Relaxed structures: I41/amd Mo2N(001) on Pm-3m Ti3AlN(100)

1 cell of Mo2N(001) on 1 of Ti3AlN(100), with [010] along [010]; the film is strained by −3.4% and −3.4% in the plane and +6.2% along its normal. The learned potential PET-MAD placed the film on the substrate, for up to three pairs of terminations. DFT then relaxed up to 6 Å on each side of the interface, with the rest of the substrate held and the rest of the film rigid, and the same atoms of each slab alone.

The interface (3 Al, 12 Mo, 9 N and 9 Ti atoms), relaxed in r2SCAN+rVV10:
33
Lattice="4.1096 0 0 0 4.1096 0 0 0 36" pbc="T T F"
Ti 2.052 2.057 6.545
Al 0.002 0.002 6.61
Ti 2.056 0 8.566
N 2.056 2.055 8.552
Ti 4.109 2.054 8.563
Al 0.002 0.001 10.623
Ti 2.057 2.056 10.603
Ti 2.058 0.001 12.667
Ti 0.002 2.056 12.657
N 2.056 2.056 12.661
Al 0.003 0.002 14.738
Ti 2.059 2.057 14.725
Ti 2.059 0.002 16.825
Ti 0.003 2.057 16.846
N 2.058 2.057 16.788
Mo 0.003 0.003 18.931
N 0.004 2.058 18.862
Mo 2.058 2.058 18.885
Mo 2.058 0.003 20.747
Mo 0.004 2.061 20.944
N 0.003 0.006 21.071
N 2.058 0.006 22.868
Mo 2.058 2.061 23.061
Mo 0.003 0.007 23.177
Mo 0.004 2.063 24.947
Mo 2.057 0.008 25.014
N 2.058 2.061 25.215
N 0.002 2.059 27.084
Mo 0.004 0.004 27.225
Mo 2.059 2.058 27.358
Mo 2.061 0.009 29.121
Mo 0.002 2.06 29.121
N 0.006 0.003 29.483

The strained slab of I41/amd Mo2N(001) alone (12 Mo and 6 N atoms), relaxed in r2SCAN+rVV10:
18
Lattice="4.1096 0 0 0 4.1096 0 0 0 24" pbc="T T F"
N 0.005 2.065 6.56
Mo 4.105 0.01 6.921
Mo 2.059 2.061 6.961
Mo 2.056 0.007 8.657
Mo 0.007 2.064 8.791
N 0 0.009 8.982
N 2.056 0.009 10.833
Mo 2.055 2.064 11.019
Mo 0.001 0.011 11.14
Mo 0.002 2.067 12.895
Mo 2.055 0.012 12.963
N 2.057 2.065 13.164
N 0.001 2.062 15.033
Mo 0.003 0.008 15.174
Mo 2.058 2.061 15.306
Mo 2.059 0.013 17.07
Mo 0.001 2.064 17.069
N 0.005 0.006 17.432

The interface (3 Al, 12 Mo, 9 N and 9 Ti atoms), relaxed in r2SCAN+rVV10:
33
Lattice="4.1096 0 0 0 4.1096 0 0 0 36" pbc="T T F"
N 2.054 2.054 6.535
Ti 2.051 0 6.871
Ti 4.106 2.057 6.868
Al 4.108 0.002 8.727
Ti 2.052 2.058 8.735
Ti 2.054 0.001 10.784
N 2.051 2.055 10.786
Ti 4.105 2.052 10.783
Al 4.107 0 12.828
Ti 2.053 2.054 12.83
Ti 2.053 0.002 14.942
N 2.053 2.057 14.872
Ti 4.108 2.056 14.89
Al 4.109 0.003 16.921
Ti 2.054 2.057 16.922
Mo 2.054 0.003 18.687
Mo 0 2.058 18.886
N 2.054 2.058 19.037
Mo 0 0.004 20.671
N 2.055 0.007 20.869
Mo 2.055 2.062 21.09
N 0 0.008 22.805
Mo 2.055 0.01 23.033
Mo 0 2.062 22.996
Mo 4.108 0.01 24.942
Mo 2.055 2.064 24.875
N 0 2.063 25.143
N 2.054 2.06 27.012
Mo 2.056 0.006 27.153
Mo 0.001 2.059 27.285
Mo 0.003 0.011 29.049
Mo 2.054 2.062 29.048
N 2.058 0.004 29.411
